Relaxed structures from a DFT study of O on Si's site at the stacking fault (4,1) on (0001) in SiC (P63mc); 4H polytype

They can include metastable forms, forms that only their symmetry keeps from distorting, and reference structures, such as a clean host or a free molecule. Many lattices were held, and may come from another functional. Learned potentials proposed many of the starting structures, and made any amorphous part.

A periodic cell with the fault and a point defect at one site (108 C, 1 O and 107 Si atoms), relaxed in r2SCAN:
216
Lattice="9.2277 -5.3276 0 0 10.6552 0 0 0 22.6585" pbc="T T T"
Si 7.69 -2.663 0.007
Si 0 0 0.007
Si 3.076 0.001 0.005
Si 6.152 0 0.007
Si 1.54 2.664 0.005
Si 4.613 2.664 0.005
Si 7.691 2.665 0.007
Si 0 5.328 0.006
Si 3.076 5.327 0.006
Si 6.153 5.328 0.006
Si 1.538 7.99 0.008
Si 4.614 7.99 0.008
C 4.614 -2.664 1.9
C 7.69 -2.663 1.9
C 0 0.001 1.9
C 3.076 0.001 1.899
C 6.152 0.001 1.899
C 1.538 2.665 1.899
C 4.614 2.665 1.899
C 7.691 2.665 1.9
C 0 5.328 1.899
C 3.076 5.328 1.899
C 6.153 5.328 1.899
C 1.538 7.991 1.9
Si 6.152 -3.551 2.523
Si 1.538 -0.887 2.522
Si 4.614 -0.887 2.522
Si 7.69 -0.887 2.523
Si 0 1.777 2.522
Si 3.076 1.777 2.522
Si 6.152 1.777 2.522
Si 1.538 4.44 2.522
Si 4.614 4.44 2.522
Si 7.69 4.441 2.523
Si 0 7.104 2.523
Si 3.076 7.103 2.523
C 6.153 -3.551 4.409
C 1.538 -0.887 4.409
C 4.615 -0.887 4.409
C 7.69 -0.887 4.409
C 0 1.777 4.409
C 3.076 1.777 4.409
C 6.153 1.777 4.409
C 1.538 4.441 4.409
C 4.614 4.441 4.409
C 7.69 4.441 4.409
C 0 7.104 4.409
C 3.076 7.104 4.409
Si 7.69 -4.439 5.04
Si 3.076 -1.775 5.037
Si 6.153 -1.775 5.039
Si 1.538 0.889 5.038
Si 4.615 0.889 5.038
Si 7.69 0.889 5.04
Si 0 3.553 5.04
Si 3.076 3.553 5.039
Si 6.152 3.553 5.04
Si 1.538 6.217 5.04
Si 4.615 6.217 5.04
Si 0 8.88 5.039
C 7.691 -4.439 6.933
C 3.076 -1.774 6.929
C 6.154 -1.776 6.931
C 1.538 0.889 6.931
C 4.615 0.889 6.931
C 7.69 0.889 6.933
C 0 3.553 6.933
C 3.076 3.554 6.933
C 6.152 3.553 6.933
C 9.227 3.552 6.931
C 1.538 6.217 6.933
C 4.615 6.217 6.933
Si 6.153 -3.551 7.557
Si 1.537 -0.888 7.551
Si 4.616 -0.888 7.551
Si 7.69 -0.887 7.557
Si 0.001 1.777 7.556
Si 3.076 1.778 7.553
Si 6.152 1.777 7.556
Si 1.538 4.442 7.557
Si 4.615 4.442 7.557
Si 7.69 4.441 7.557
Si 0 7.104 7.557
Si 3.076 7.106 7.553
C 6.154 -3.551 9.445
C 4.617 -0.889 9.436
C 7.689 -0.887 9.446
C 0.001 1.778 9.444
C 3.077 1.777 9.439
C 6.152 1.778 9.445
C 9.227 1.776 9.445
C 1.538 4.443 9.445
C 4.615 4.443 9.445
C 7.691 4.441 9.446
C 3.077 7.109 9.439
C 1.536 9.766 9.436
Si 3.077 -0.005 10.049
Si 4.616 -2.663 10.067
Si 7.691 -2.663 10.073
Si 0.003 0.001 10.067
Si 6.15 0.002 10.067
Si 9.227 0.001 10.074
Si 1.54 2.666 10.068
Si 4.613 2.666 10.068
Si 7.69 2.665 10.073
Si 3.077 5.334 10.066
Si 6.154 5.329 10.074
Si 1.537 7.992 10.067
C 3.077 -0.015 11.926
C 3.077 5.341 11.948
C 4.618 -2.664 11.956
C 7.692 -2.662 11.962
C 0.008 0.002 11.96
C 6.145 0.002 11.96
C 9.223 0.001 11.965
C 1.543 2.664 11.956
C 4.611 2.664 11.957
C 7.689 2.666 11.962
C 6.158 5.329 11.965
C 1.536 7.991 11.956
Si 7.702 -4.437 12.588
Si 6.151 -1.775 12.585
Si 1.563 0.883 12.552
Si 4.591 0.883 12.552
Si 7.679 0.89 12.589
Si 0.004 3.551 12.588
Si 3.077 3.557 12.581
Si 6.149 3.552 12.588
Si 1.535 6.216 12.587
Si 4.618 6.216 12.587
Si 0.002 8.88 12.585
Si 3.077 8.87 12.578
C 1.662 0.841 14.439
C 4.491 0.841 14.439
C 3.077 3.747 14.413
C 7.746 -4.437 14.476
C 6.152 -1.769 14.473
C 7.636 0.891 14.477
C 0.008 3.554 14.476
C 6.146 3.554 14.476
C 1.517 6.227 14.476
C 4.637 6.226 14.476
C 3.077 8.846 14.469
C 0.002 8.886 14.473
O 3.077 1.472 14.873
Si 6.181 -3.546 15.108
Si 4.591 -0.921 15.114
Si 7.685 -0.888 15.109
Si 0.085 1.788 15.117
Si 6.069 1.788 15.117
Si 9.201 1.782 15.108
Si 1.532 4.444 15.117
Si 4.622 4.444 15.117
Si 7.696 4.439 15.109
Si 3.077 7.086 15.107
Si 1.563 9.734 15.114
C 6.16 -3.55 16.998
C 4.613 -0.895 17
C 7.691 -0.89 17
C 0.014 1.775 17
C 6.139 1.775 17
C 9.221 1.777 16.998
C 1.534 4.449 17.002
C 4.619 4.449 17.002
C 7.69 4.438 17
C 3.077 7.101 17
C 1.541 9.76 17
C 3.077 1.778 17.208
Si 7.696 -4.44 17.625
Si 6.155 -1.778 17.63
Si 1.538 0.88 17.639
Si 4.616 0.88 17.639
Si 7.685 0.888 17.626
Si 0.006 3.553 17.633
Si 3.077 3.562 17.614
Si 6.148 3.553 17.633
Si 9.226 3.55 17.63
Si 1.535 6.219 17.63
Si 4.618 6.219 17.63
Si 3.077 8.876 17.636
C 7.691 -4.44 19.52
C 3.077 -1.777 19.527
C 6.154 -1.777 19.523
C 1.529 0.879 19.54
C 4.624 0.879 19.54
C 7.69 0.888 19.52
C 0.001 3.551 19.524
C 3.077 3.564 19.529
C 6.152 3.551 19.524
C 1.537 6.219 19.522
C 4.616 6.219 19.522
C 0 8.878 19.522
Si 6.154 -3.552 20.146
Si 7.691 -0.888 20.146
Si 3.077 1.777 20.136
Si 1.539 4.443 20.148
Si 4.614 4.443 20.148
Si 7.69 4.44 20.146
Si -0.001 7.103 20.146
Si 3.077 7.103 20.148
Si 9.226 -3.553 20.151
Si 4.617 -0.892 20.154
Si 6.155 1.775 20.151
Si 1.536 9.763 20.154
C 6.153 -3.552 22.034
C 4.615 -0.89 22.038
C 7.69 -0.887 22.033
C -0.001 1.777 22.037
C 3.076 1.777 22.031
C 6.154 1.777 22.037
C 1.537 4.441 22.035
C 4.615 4.441 22.035
C 7.691 4.44 22.033
C 0 7.104 22.034
C 3.076 7.102 22.035
C 1.538 9.765 22.038

A periodic cell with the fault and a point defect at one site (108 C, 1 O and 107 Si atoms), relaxed in r2SCAN:
216
Lattice="9.2277 -5.3276 0 0 10.6552 0 0 0 22.6585" pbc="T T T"
Si 7.687 -2.666 0.002
Si 3.073 -0.001 0.001
Si 6.149 -0.002 0.003
Si 9.224 -0.002 0.003
Si 1.536 2.66 0.001
Si 4.61 2.661 0.001
Si 7.689 2.662 0.003
Si 3.073 5.325 0.003
Si 6.151 5.326 0.004
Si 9.226 5.326 0.002
Si 1.536 7.988 0.002
Si 4.611 7.988 0.003
C 7.687 -2.666 1.895
C 3.073 -0.003 1.894
C 6.149 -0.003 1.895
C 9.224 -0.002 1.896
C 1.535 2.661 1.894
C 4.611 2.661 1.895
C 7.688 2.662 1.896
C 3.073 5.325 1.895
C 6.15 5.326 1.896
C 9.226 5.325 1.895
C 1.536 7.989 1.895
C 4.611 7.988 1.896
Si 9.225 -3.554 2.518
Si 4.611 -0.891 2.518
Si 7.687 -0.89 2.518
Si 3.073 1.773 2.518
Si 6.149 1.773 2.517
Si 9.226 1.773 2.518
Si 1.535 4.437 2.518
Si 4.611 4.437 2.517
Si 7.688 4.438 2.519
Si 3.073 7.101 2.518
Si 6.15 7.101 2.518
Si 1.536 9.765 2.518
C 9.225 -3.554 4.405
C 4.611 -0.891 4.405
C 7.687 -0.891 4.405
C 3.073 1.773 4.405
C 6.149 1.773 4.404
C 9.226 1.773 4.405
C 1.535 4.437 4.405
C 4.611 4.437 4.404
C 7.687 4.437 4.405
C 3.073 7.101 4.405
C 6.149 7.101 4.405
C 1.536 9.764 4.405
Si 6.149 -1.778 5.036
Si 9.225 -1.779 5.036
Si 1.535 0.885 5.035
Si 4.611 0.885 5.034
Si 7.688 0.885 5.034
Si 3.073 3.549 5.034
Si 6.149 3.549 5.033
Si 9.225 3.549 5.035
Si 1.536 6.213 5.036
Si 4.611 6.214 5.034
Si 7.687 6.213 5.035
Si 3.073 8.876 5.036
C 6.149 -1.778 6.929
C 9.224 -1.779 6.929
C 1.534 0.884 6.928
C 4.611 0.884 6.927
C 7.688 0.884 6.927
C 3.072 3.549 6.927
C 6.148 3.548 6.925
C 9.225 3.548 6.928
C 1.536 6.212 6.929
C 4.611 6.214 6.927
C 7.686 6.213 6.929
C 3.073 8.876 6.929
Si 3.072 1.772 7.548
Si 6.151 1.772 7.546
Si 4.611 4.439 7.546
Si 7.685 4.436 7.549
Si 9.224 -3.555 7.553
Si 4.611 -0.891 7.552
Si 7.687 -0.891 7.553
Si 9.226 1.772 7.552
Si 1.535 4.436 7.552
Si 3.073 7.1 7.553
Si 6.149 7.101 7.553
Si 1.534 9.763 7.553
C 9.222 -3.555 9.441
C 4.609 -0.891 9.44
C 7.686 -0.89 9.442
C 3.073 1.773 9.435
C 6.152 1.772 9.431
C 9.226 1.772 9.441
C 1.534 4.435 9.441
C 4.611 4.44 9.431
C 7.683 4.435 9.435
C 3.073 7.1 9.442
C 6.148 7.102 9.441
C 1.533 9.763 9.441
Si 4.616 2.664 10.045
Si 7.685 -2.665 10.07
Si 3.07 -0.002 10.064
Si 6.147 -0.001 10.063
Si 9.224 -0.003 10.068
Si 1.534 2.659 10.064
Si 7.687 2.66 10.063
Si 3.073 5.323 10.063
Si 6.148 5.326 10.063
Si 9.219 5.322 10.062
Si 1.535 7.987 10.07
Si 4.61 7.989 10.069
C 4.624 2.668 11.922
C 9.213 5.318 11.944
C 7.683 -2.662 11.961
C 3.071 0.001 11.953
C 6.144 0.003 11.956
C 9.224 -0.005 11.958
C 1.537 2.658 11.953
C 7.688 2.659 11.952
C 3.075 5.318 11.956
C 6.148 5.328 11.952
C 1.537 7.984 11.961
C 4.608 7.989 11.958
Si 4.603 0.908 12.548
Si 3.089 3.531 12.548
Si 6.141 -1.77 12.584
Si 9.227 -1.781 12.584
Si 1.53 0.882 12.577
Si 7.685 0.886 12.581
Si 9.226 3.546 12.583
Si 6.157 3.554 12.574
Si 1.539 6.202 12.584
Si 4.611 6.211 12.581
Si 7.685 6.216 12.583
Si 3.071 8.88 12.584
C 1.365 0.787 14.409
C 4.59 1.016 14.435
C 3.175 3.465 14.435
C 9.226 -1.785 14.472
C 6.119 -1.733 14.473
C 7.68 0.883 14.468
C 9.226 3.524 14.472
C 6.177 3.566 14.464
C 1.56 6.164 14.473
C 4.605 6.208 14.469
C 7.666 6.227 14.472
C 3.068 8.881 14.472
O 3.337 1.925 14.871
Si 9.217 -3.551 15.113
Si 6.129 -3.533 15.104
Si 7.684 -0.886 15.105
Si 4.558 -0.824 15.113
Si 6.165 1.811 15.11
Si 1.566 4.358 15.113
Si 4.651 4.432 15.11
Si 7.702 4.446 15.103
Si 0.006 7.074 15.104
Si 3.076 7.096 15.105
Si 1.534 9.757 15.113
C 9.215 -3.555 16.998
C 4.605 -0.879 16.997
C 7.689 -0.891 16.996
C 6.154 1.778 16.996
C 1.542 4.426 16.996
C 4.618 4.439 16.996
C 7.688 4.438 16.996
C -0.001 7.094 16.994
C 3.074 7.102 16.996
C 6.144 7.107 16.994
C 1.53 9.756 16.998
C 3.071 1.772 17.203
Si 6.146 -1.774 17.622
Si 9.226 -1.784 17.629
Si 1.526 0.88 17.61
Si 4.618 0.888 17.634
Si 7.69 0.884 17.626
Si 9.224 3.545 17.626
Si 3.079 3.554 17.634
Si 6.152 3.551 17.632
Si 1.537 6.208 17.621
Si 4.611 6.216 17.626
Si 7.682 6.215 17.626
Si 3.07 8.88 17.629
C 6.149 -1.778 19.516
C 9.226 -1.779 19.52
C 1.525 0.879 19.525
C 4.624 0.882 19.535
C 7.689 0.885 19.518
C 6.15 3.55 19.523
C 9.223 3.546 19.519
C 3.077 3.562 19.535
C 1.536 6.213 19.515
C 4.612 6.215 19.518
C 7.683 6.213 19.518
C 3.074 8.878 19.52
Si 9.223 -3.556 20.144
Si 4.614 -0.892 20.147
Si 7.688 -0.89 20.142
Si 3.072 1.773 20.132
Si 6.154 1.774 20.15
Si 9.226 1.772 20.142
Si 1.536 4.44 20.147
Si 4.614 4.441 20.15
Si 7.688 4.438 20.144
Si 3.073 7.101 20.142
Si 6.149 7.102 20.142
Si 1.533 9.763 20.144
C 9.224 -3.553 22.031
C 4.611 -0.892 22.033
C 7.687 -0.89 22.029
C 3.073 1.773 22.027
C 6.152 1.775 22.034
C 9.226 1.773 22.029
C 1.534 4.438 22.033
C 4.614 4.439 22.034
C 7.688 4.438 22.031
C 3.073 7.1 22.029
C 6.149 7.102 22.029
C 1.535 9.764 22.031

A periodic cell with the fault and a point defect at one site (108 C, 1 O and 107 Si atoms), relaxed in r2SCAN:
216
Lattice="9.2277 -5.3276 0 0 10.6552 0 0 0 22.6585" pbc="T T T"
Si 0 5.341 0.002
Si 3.077 5.341 0.002
Si 6.154 5.341 0.001
C 4.615 -2.656 1.891
C 7.693 -2.658 1.892
C 0.002 0.006 1.892
C 3.077 0.006 1.89
C 6.152 0.006 1.892
C 1.539 2.67 1.891
C 4.614 2.67 1.891
C 7.689 2.669 1.892
C 0.001 5.334 1.894
C 3.077 5.334 1.894
C 6.153 5.334 1.894
C 1.539 7.999 1.891
Si 6.153 -3.546 2.517
Si 1.539 -0.882 2.517
Si 4.614 -0.882 2.517
Si 7.691 -0.883 2.517
Si 0.002 1.78 2.518
Si 3.077 1.781 2.517
Si 6.152 1.78 2.517
Si 1.539 4.445 2.518
Si 4.615 4.445 2.518
Si 7.691 4.445 2.517
Si 0.001 7.109 2.517
Si 3.077 7.11 2.517
C 6.153 -3.553 4.405
C 1.54 -0.889 4.405
C 4.614 -0.889 4.405
C 7.691 -0.889 4.405
C 0.002 1.775 4.405
C 3.077 1.775 4.405
C 6.152 1.774 4.405
C 1.539 4.438 4.406
C 4.614 4.438 4.406
C 7.69 4.438 4.405
C 0.001 7.102 4.405
C 3.077 7.102 4.405
Si 6.153 -1.778 5.037
Si 1.539 0.885 5.038
Si 4.614 0.885 5.038
Si 7.69 0.886 5.037
Si 0.002 3.549 5.037
Si 3.077 3.549 5.038
Si 6.152 3.549 5.037
Si 1.539 6.213 5.039
Si 4.614 6.213 5.039
Si 7.691 6.214 5.037
Si 0.001 8.877 5.037
Si 3.077 8.875 5.039
C 6.153 -1.785 6.93
C 1.539 0.878 6.931
C 4.614 0.878 6.931
C 7.69 0.88 6.931
C 0.003 3.543 6.931
C 3.077 3.542 6.932
C 6.151 3.543 6.931
C 1.539 6.206 6.934
C 4.615 6.205 6.934
C 7.691 6.207 6.931
C 0 8.87 6.93
C 3.077 8.866 6.934
Si 4.615 -0.9 7.556
Si 7.692 -0.898 7.554
Si 0.003 1.766 7.557
Si 3.077 1.766 7.557
Si 6.151 1.767 7.557
Si 1.54 4.429 7.56
Si 4.613 4.429 7.56
Si 7.689 4.43 7.554
Si 0 7.094 7.557
Si 3.077 7.088 7.564
Si 6.153 7.094 7.557
Si 1.539 9.755 7.555
C 4.614 -0.907 9.442
C 7.694 -0.905 9.439
C 0.004 1.76 9.445
C 3.076 1.759 9.446
C 6.149 1.76 9.445
C 9.227 1.76 9.445
C 7.687 4.423 9.439
C 6.154 7.088 9.445
C 1.538 9.748 9.441
C 1.539 4.421 9.451
C 4.613 4.421 9.451
C 3.077 7.077 9.459
Si 7.693 -2.68 10.071
Si 3.076 -0.02 10.068
Si 6.154 -0.02 10.063
Si 1.542 2.646 10.079
Si 4.611 2.646 10.079
Si 7.687 2.648 10.071
Si 0.001 5.311 10.072
Si 3.076 5.295 10.095
Si 6.152 5.311 10.072
Si 9.226 5.308 10.063
Si 1.538 7.972 10.075
Si 4.615 7.972 10.075
C 6.16 -0.027 11.944
C 9.22 5.3 11.944
C 7.694 -2.683 11.959
C 3.076 -0.023 11.951
C 1.539 2.639 11.972
C 4.613 2.639 11.972
C 7.686 2.645 11.959
C 0.002 5.309 11.96
C 3.076 5.275 12.007
C 6.15 5.309 11.959
C 1.539 7.966 11.962
C 4.613 7.966 11.962
Si 6.153 -1.796 12.583
Si 1.541 0.862 12.577
Si 4.611 0.862 12.577
Si 7.69 0.869 12.583
Si 0.002 3.536 12.59
Si 3.076 3.476 12.649
Si 6.151 3.536 12.59
Si 9.227 3.531 12.584
Si 1.539 6.19 12.596
Si 4.614 6.19 12.596
Si 7.691 6.196 12.583
Si 3.076 8.859 12.583
C 1.366 0.78 14.402
C 4.786 0.781 14.402
C 6.155 -1.799 14.47
C 9.226 -1.78 14.477
C 7.706 0.878 14.47
C 6.154 3.548 14.477
C 9.225 3.528 14.47
C 1.544 6.197 14.481
C 4.609 6.198 14.481
C 7.674 6.205 14.469
C 3.076 8.859 14.469
C 3.077 3.517 14.61
Si 9.217 -3.551 15.097
Si 4.604 -0.902 15.098
Si 7.684 -0.893 15.1
Si 6.164 1.777 15.097
Si 1.516 4.436 15.141
Si 4.637 4.437 15.141
Si 7.696 4.435 15.1
Si 0.006 7.092 15.105
Si 3.076 7.093 15.107
Si 6.148 7.092 15.105
Si 1.548 9.753 15.097
O 3.078 2.089 15.316
C 3.077 1.898 16.927
C 6.152 -3.531 16.997
C 9.215 -3.528 16.984
C 1.544 -0.867 16.985
C 4.608 -0.867 16.985
C 7.687 -0.87 16.994
C 6.166 1.8 16.985
C 1.523 4.473 17.019
C 4.63 4.473 17.019
C 7.693 4.458 16.994
C 0.001 7.124 16.997
C 3.076 7.119 17
Si 7.688 -4.422 17.622
Si 3.076 -1.755 17.62
Si 6.15 -1.753 17.62
Si 9.22 -1.757 17.631
Si 1.536 0.927 17.559
Si 4.617 0.926 17.559
Si 7.692 0.905 17.623
Si 3.076 3.626 17.643
Si 6.161 3.571 17.631
Si 1.532 6.245 17.634
Si 4.62 6.245 17.634
Si 0.003 8.902 17.62
C 7.691 -4.421 19.515
C 3.076 -1.759 19.511
C 6.151 -1.754 19.513
C 9.225 -1.757 19.52
C 1.551 0.917 19.476
C 4.602 0.917 19.476
C 7.69 0.906 19.515
C 3.077 3.579 19.524
C 6.156 3.571 19.52
C 1.537 6.238 19.524
C 4.616 6.238 19.524
C 0.002 8.901 19.513
Si 6.154 -3.531 20.142
Si 1.542 -0.863 20.124
Si 4.611 -0.863 20.125
Si 7.688 -0.869 20.142
Si 0.006 1.793 20.129
Si 3.076 1.798 20.127
Si 6.147 1.793 20.129
Si 9.227 1.797 20.142
Si 1.534 4.462 20.146
Si 4.619 4.462 20.146
Si 7.693 4.458 20.142
Si 3.077 7.124 20.145
C 6.155 -3.537 22.028
C 1.539 -0.87 22.016
C 4.614 -0.87 22.017
C 7.69 -0.874 22.028
C 0.005 1.787 22.019
C 3.077 1.79 22.018
C 6.149 1.787 22.02
C 1.538 4.454 22.03
C 4.615 4.454 22.03
C 7.691 4.453 22.027
C -0.001 7.118 22.028
C 3.077 7.119 22.029
Si 7.694 -2.652 22.656
Si 4.615 -2.648 22.655
Si 0.002 0.012 22.656
Si 3.077 0.014 22.653
Si 6.151 0.012 22.656
Si 1.54 2.675 22.656
Si 4.614 2.675 22.656
Si 7.688 2.675 22.656
Si 1.538 8.007 22.655

A periodic cell with the fault and a point defect at one site (108 C, 1 O and 107 Si atoms), relaxed in r2SCAN:
216
Lattice="9.2277 -5.3276 0 0 10.6552 0 0 0 22.6585" pbc="T T T"
Si 7.688 -2.663 0.004
Si 0 0 0.003
Si 3.076 0.001 0.001
Si 6.151 0 0.002
Si 9.226 0.001 0.004
Si 1.539 2.663 0.001
Si 4.613 2.663 0.001
Si 7.69 2.664 0.002
Si 3.076 5.327 0.003
Si 6.153 5.327 0.003
Si 1.539 7.99 0.003
Si 4.614 7.99 0.002
C 4.614 -2.665 1.895
C 7.689 -2.664 1.896
C 0 -0.001 1.895
C 3.076 0 1.894
C 6.151 0 1.895
C 1.538 2.663 1.895
C 4.614 2.664 1.895
C 7.69 2.664 1.895
C -0.001 5.328 1.896
C 3.076 5.327 1.895
C 6.153 5.327 1.895
C 1.538 7.99 1.895
Si 6.152 -3.552 2.519
Si 1.539 -0.889 2.518
Si 4.614 -0.888 2.518
Si 7.689 -0.888 2.518
Si 0 1.776 2.517
Si 3.076 1.775 2.517
Si 6.152 1.776 2.518
Si 1.538 4.439 2.517
Si 4.614 4.439 2.518
Si 7.69 4.439 2.518
Si 0 7.104 2.519
Si 3.076 7.103 2.518
C 6.152 -3.552 4.405
C 1.539 -0.889 4.405
C 4.614 -0.889 4.405
C 7.689 -0.888 4.405
C 0 1.775 4.404
C 3.076 1.775 4.405
C 6.152 1.775 4.405
C 1.539 4.44 4.404
C 4.615 4.439 4.405
C 7.69 4.439 4.405
C 0 7.104 4.405
C 3.076 7.103 4.405
Si 3.076 -1.777 5.036
Si 6.152 -1.777 5.035
Si 1.538 0.887 5.034
Si 4.615 0.887 5.035
Si 7.69 0.888 5.035
Si 0 3.551 5.033
Si 3.077 3.551 5.034
Si 6.152 3.551 5.036
Si 1.538 6.216 5.034
Si 4.614 6.215 5.036
Si 7.689 6.215 5.034
Si 0 8.879 5.036
C 3.077 -1.777 6.929
C 6.153 -1.777 6.928
C 1.538 0.887 6.927
C 4.615 0.887 6.928
C 7.691 0.887 6.928
C 0.001 3.551 6.925
C 3.077 3.551 6.927
C 6.153 3.551 6.929
C 1.538 6.217 6.927
C 4.614 6.215 6.929
C 7.688 6.214 6.927
C 0 8.879 6.929
Si 9.226 -3.553 7.546
Si 7.692 -0.889 7.549
Si 3.077 1.775 7.548
Si 1.538 4.441 7.546
Si 1.539 -0.889 7.552
Si 4.615 -0.89 7.553
Si 6.153 1.775 7.553
Si 4.614 4.439 7.552
Si 7.69 4.439 7.553
Si 0 7.104 7.553
Si 3.076 7.103 7.553
Si 6.151 7.102 7.553
C 9.225 -3.554 9.431
C 1.54 -0.889 9.44
C 4.616 -0.89 9.441
C 7.694 -0.891 9.435
C 3.076 1.775 9.435
C 6.154 1.775 9.441
C 1.538 4.442 9.431
C 4.615 4.438 9.44
C 7.69 4.44 9.442
C 0.001 7.105 9.441
C 3.076 7.102 9.442
C 6.151 7.102 9.441
Si 1.533 2.666 10.045
Si 7.689 -2.665 10.063
Si 0.002 0.001 10.063
Si 3.078 0 10.063
Si 6.157 -0.003 10.062
Si 4.615 2.661 10.064
Si 7.691 2.665 10.07
Si 0.001 5.328 10.063
Si 3.076 5.325 10.063
Si 6.152 5.326 10.069
Si 1.539 7.991 10.068
Si 4.614 7.989 10.07
C 6.163 -0.007 11.944
C 1.525 2.671 11.922
C 7.688 -2.667 11.952
C 0.005 0.005 11.956
C 3.078 0.003 11.952
C 4.612 2.66 11.953
C 7.693 2.668 11.961
C 0.001 5.33 11.952
C 3.073 5.32 11.956
C 6.152 5.325 11.958
C 1.54 7.992 11.958
C 4.612 7.986 11.961
Si 1.546 0.911 12.547
Si 3.059 3.533 12.547
Si 7.691 -4.439 12.581
Si 3.077 -1.773 12.584
Si 6.15 -1.779 12.583
Si 9.219 -1.771 12.574
Si 4.619 0.885 12.577
Si 7.692 0.89 12.583
Si 6.15 3.549 12.584
Si 1.538 6.214 12.58
Si 4.61 6.204 12.584
Si 0.008 8.888 12.584
C 4.783 0.79 14.409
C 1.559 1.019 14.435
C 2.973 3.467 14.435
C 7.696 -4.443 14.469
C 3.081 -1.771 14.472
C 6.15 -1.801 14.471
C 9.199 -1.76 14.464
C 7.71 0.902 14.471
C 6.15 3.545 14.472
C 1.543 6.211 14.468
C 4.589 6.166 14.473
C 0.03 8.925 14.472
O 2.811 1.927 14.87
Si 9.211 -3.515 15.11
Si 4.615 -0.896 15.112
Si 7.674 -0.879 15.103
Si 1.591 -0.821 15.113
Si 6.159 1.779 15.112
Si 1.497 4.435 15.11
Si 4.582 4.36 15.113
Si 7.692 4.444 15.104
Si 0.019 7.124 15.103
Si 3.073 7.099 15.104
Si 6.143 7.076 15.104
C 9.223 -3.547 16.996
C 1.544 -0.876 16.996
C 4.62 -0.897 16.998
C 7.688 -0.887 16.996
C 6.162 1.775 16.998
C 1.531 4.441 16.996
C 4.607 4.428 16.996
C 7.688 4.439 16.995
C 0.005 7.109 16.994
C 3.075 7.105 16.995
C 6.149 7.095 16.994
C 3.078 1.774 17.204
Si 3.08 -1.772 17.629
Si 6.153 -1.781 17.626
Si 9.225 -1.775 17.632
Si 1.531 0.89 17.634
Si 4.624 0.882 17.61
Si 7.695 0.889 17.626
Si 6.15 3.546 17.629
Si 3.07 3.557 17.634
Si 1.538 6.218 17.626
Si 4.611 6.21 17.621
Si 7.687 6.214 17.626
Si 0.003 8.884 17.621
C 3.076 -1.775 19.52
C 6.154 -1.779 19.518
C 1.525 0.884 19.535
C 4.625 0.881 19.525
C 7.694 0.888 19.518
C -0.001 3.552 19.523
C 3.073 3.564 19.535
C 6.151 3.551 19.52
C 1.537 6.217 19.518
C 4.614 6.215 19.515
C 7.688 6.215 19.518
C 0 8.88 19.515
Si 9.223 -3.552 20.15
Si 4.617 -0.89 20.144
Si 7.69 -0.888 20.144
Si 3.077 1.775 20.132
Si 6.155 1.774 20.144
Si 1.536 4.443 20.149
Si 4.614 4.442 20.147
Si 7.69 4.439 20.142
Si 0.001 7.104 20.142
Si 3.076 7.103 20.142
Si 6.151 7.102 20.142
Si 1.536 9.766 20.147
C 6.152 -3.553 22.029
C 9.225 -3.551 22.034
C 4.614 -0.89 22.031
C 7.689 -0.888 22.031
C 3.076 1.775 22.026
C 6.153 1.776 22.031
C 1.536 4.441 22.034
C 4.615 4.44 22.033
C 7.691 4.44 22.029
C 0 7.104 22.029
C 3.076 7.102 22.029
C 1.538 9.765 22.033
